Relaxed structures: Pm-3n V3Sn(100) on Im-3m W(100)

2 cells of V3Sn(100) on 5 of W(100), with [01-1] along [02-1]; the film is strained by +1.4% and +1.4% in the plane and −1.0% along its normal. The learned potential PET-MAD placed the film on the substrate, for up to three pairs of terminations. DFT then relaxed up to 6 Å on each side of the interface, with the rest of the substrate held and the rest of the film rigid, and the same atoms of each slab alone.

The interface (10 Sn, 30 V and 40 W atoms), relaxed in r2SCAN+rVV10:
80
Lattice="3.1589 6.3177 0 -6.3177 3.1589 0 0 0 38.4" pbc="T T F"
W -1.573 1.579 7.524
W -4.732 4.738 7.524
W -1.573 4.738 7.524
W 1.586 4.738 7.524
W -1.573 7.897 7.524
W -6.315 3.159 8.918
W -3.156 3.159 8.918
W 0.002 3.159 8.918
W -3.156 6.318 8.918
W 0.002 6.318 8.918
W -1.579 1.58 10.569
W -4.738 4.738 10.569
W -1.579 4.738 10.569
W 1.58 4.738 10.569
W -1.579 7.897 10.569
W 0 0 12.113
W -3.159 3.159 12.113
W 0 3.159 12.113
W -3.159 6.318 12.113
W 0 6.318 12.113
W -1.579 1.578 13.705
W -4.738 4.741 13.705
W -1.581 4.737 13.709
W 1.58 4.739 13.713
W -1.578 7.899 13.709
W -6.314 3.161 15.276
W -3.159 3.16 15.29
W -0.003 3.158 15.276
W -3.155 6.319 15.29
W -0.004 6.318 15.29
W -1.582 1.579 16.857
W -4.735 4.741 16.858
W -1.577 4.745 16.882
W 1.58 4.739 16.874
W -1.581 7.892 16.882
W -3.159 3.16 18.424
W -0.014 3.206 18.434
W -3.144 9.432 18.434
W -3.146 6.313 18.467
W -0.012 6.325 18.467
V -1.523 1.461 19.836
V -4.795 4.861 19.837
V -1.477 4.824 19.988
V -1.682 7.815 19.987
Sn 1.581 4.74 20.477
V -0.33 2.893 21.308
Sn -3.159 3.16 21.255
V -5.988 3.431 21.31
V -4.084 5.58 22.145
V 0.919 7.053 22.142
Sn -1.584 6.326 23.164
V 0.432 4.359 23.325
V -3.603 8.29 23.328
V -4.451 2.74 23.538
V -1.875 3.596 23.539
Sn -0.006 1.586 23.569
V -3.892 5.553 24.592
V 0.725 7.095 24.595
V -0.411 2.79 25.863
Sn -3.165 3.164 25.862
V -5.923 3.537 25.861
Sn 1.574 4.743 25.862
V -1.185 5.116 25.861
V -1.99 7.528 25.863
V -3.949 5.536 27.091
V 0.79 7.115 27.091
Sn 0 1.588 28.208
Sn -1.579 6.327 28.208
V -4.358 2.771 28.362
V -1.962 3.569 28.355
V 0.381 4.35 28.362
V -3.542 8.307 28.355
V -3.947 5.537 29.581
V 0.792 7.116 29.581
V -0.396 2.796 30.518
V -5.913 3.548 30.52
V -1.175 5.128 30.52
V -1.976 7.534 30.518
Sn -3.152 3.168 30.953
Sn 1.587 4.747 30.953

The strained slab of Pm-3n V3Sn(100) alone (10 Sn and 30 V atoms), relaxed in r2SCAN+rVV10:
40
Lattice="3.1589 6.3177 0 -6.3177 3.1589 0 0 0 24" pbc="T T F"
V -1.283 1.159 6.471
V -5.013 5.181 6.471
Sn -3.147 3.17 7.204
Sn 1.591 4.75 7.204
V -1.27 5.435 7.534
V -1.865 7.223 7.535
V -0.43 2.914 7.764
V -5.865 3.426 7.764
V -3.997 5.519 8.643
V 0.86 7.138 8.644
V -4.306 2.809 9.914
V -1.992 3.528 9.917
V 0.448 4.342 9.914
V -3.587 8.314 9.917
Sn 0.012 1.59 10.039
Sn -1.568 6.328 10.05
V -3.966 5.527 11.179
V 0.832 7.127 11.177
V -0.398 2.792 12.406
Sn -3.152 3.166 12.405
V -5.911 3.539 12.404
Sn 1.586 4.745 12.405
V -1.172 5.119 12.404
V -1.978 7.531 12.406
V -3.936 5.538 13.634
V 0.802 7.118 13.634
Sn 0.013 1.591 14.751
Sn -1.567 6.329 14.751
V -4.345 2.773 14.905
V -1.95 3.571 14.898
V 0.393 4.352 14.905
V -3.529 8.31 14.898
V -3.934 5.539 16.124
V 0.804 7.119 16.124
V -0.384 2.798 17.061
V -5.901 3.551 17.064
V -1.162 5.13 17.064
V -1.964 7.536 17.061
Sn -3.139 3.17 17.496
Sn 1.599 4.75 17.496

The interface (10 Sn, 30 V and 40 W atoms), relaxed in r2SCAN+rVV10:
80
Lattice="3.1589 6.3177 0 -6.3177 3.1589 0 0 0 38.4" pbc="T T F"
W -1.573 1.579 7.444
W -4.732 4.738 7.444
W -1.573 4.738 7.444
W 1.586 4.738 7.444
W -1.573 7.897 7.444
W -6.315 3.159 8.839
W -3.156 3.159 8.839
W 0.002 3.159 8.839
W -3.156 6.318 8.839
W 0.002 6.318 8.839
W -1.579 1.58 10.49
W -4.738 4.738 10.49
W -1.579 4.738 10.49
W 1.58 4.738 10.49
W -1.579 7.897 10.49
W 0 0 12.033
W -3.159 3.159 12.033
W 0 3.159 12.033
W -3.159 6.318 12.033
W 0 6.318 12.033
W -1.58 1.568 13.628
W -1.58 4.736 13.624
W 1.579 4.738 13.632
W -4.737 4.75 13.628
W -1.579 7.9 13.623
W -0.001 0.01 15.218
W 0.002 3.149 15.218
W -3.159 3.159 15.156
W -3.159 6.346 15.212
W 0 6.29 15.212
W -1.594 1.545 16.784
W -1.612 4.704 16.76
W -4.724 4.772 16.784
W -1.547 7.931 16.76
W 1.58 4.738 16.878
W -3.159 3.158 18.249
W -0.134 3.012 18.421
W -6.184 3.307 18.422
W -0.23 6.103 18.366
W -2.928 6.532 18.366
Sn -2.073 1.124 20.225
V -4.518 2.329 20.197
V -1.801 3.99 20.195
Sn -4.247 5.194 20.224
V 0.495 4.474 20.456
V -3.659 8.16 20.453
V -1.582 6.318 21.212
V 0 1.576 21.657
V -2.744 2.016 22.735
V -3.581 4.297 22.736
V 1.213 5.917 22.693
V -4.377 6.714 22.692
Sn -0.82 3.99 22.76
Sn -2.345 8.64 22.76
V -0.004 1.576 23.949
V -1.584 6.315 23.972
V -4.324 2.77 25.163
V -2.001 3.547 25.163
V 0.415 4.35 25.163
Sn -3.954 5.527 25.163
Sn 0.784 7.106 25.163
V -3.58 8.286 25.163
V -0.005 1.578 26.36
V -1.585 6.317 26.36
Sn -0.794 3.947 27.531
Sn -2.374 8.685 27.531
V -2.777 1.992 27.607
V -3.553 4.321 27.603
V 1.185 5.9 27.603
V -4.356 6.73 27.607
V -0.006 1.58 28.894
V -1.585 6.319 28.894
V -4.48 2.714 29.97
V -1.839 3.595 29.973
V 0.259 4.293 29.97
V -3.418 8.333 29.973
Sn -3.949 5.521 30.156
Sn 0.789 7.101 30.156
V -0.007 1.595 31.019
V -1.587 6.333 31.019

The strained slab of Pm-3n V3Sn(100) alone (10 Sn and 30 V atoms), relaxed in r2SCAN+rVV10:
40
Lattice="3.1589 6.3177 0 -6.3177 3.1589 0 0 0 24" pbc="T T F"
Sn -3.997 5.618 6.491
Sn 0.767 7.204 6.491
V -4.658 2.744 6.771
V -3.297 8.462 6.769
V -2.101 3.64 7.017
V 0.435 4.486 7.018
V -0.032 1.662 7.897
V -1.57 6.277 7.857
V -2.791 2.028 9.12
V -3.56 4.337 9.056
V 1.184 5.917 9.058
V -4.365 6.769 9.121
Sn -0.802 3.969 9.267
Sn -2.381 8.704 9.262
V -0.021 1.622 10.366
V -1.585 6.314 10.376
V -4.324 2.77 11.599
V -2.001 3.547 11.6
V 0.414 4.349 11.599
Sn -3.955 5.526 11.6
Sn 0.783 7.105 11.6
V -3.581 8.285 11.6
V -0.006 1.578 12.797
V -1.586 6.316 12.797
V -2.777 1.991 14.044
Sn -0.795 3.946 13.968
V -3.554 4.32 14.039
V 1.185 5.899 14.039
V -4.357 6.729 14.044
Sn -2.375 8.684 13.968
V -0.006 1.58 15.331
V -1.586 6.318 15.331
V -4.48 2.713 16.407
V -1.839 3.594 16.41
V 0.258 4.292 16.407
V -3.419 8.332 16.41
Sn -3.95 5.521 16.593
Sn 0.788 7.1 16.593
V -0.008 1.594 17.456
V -1.588 6.333 17.456
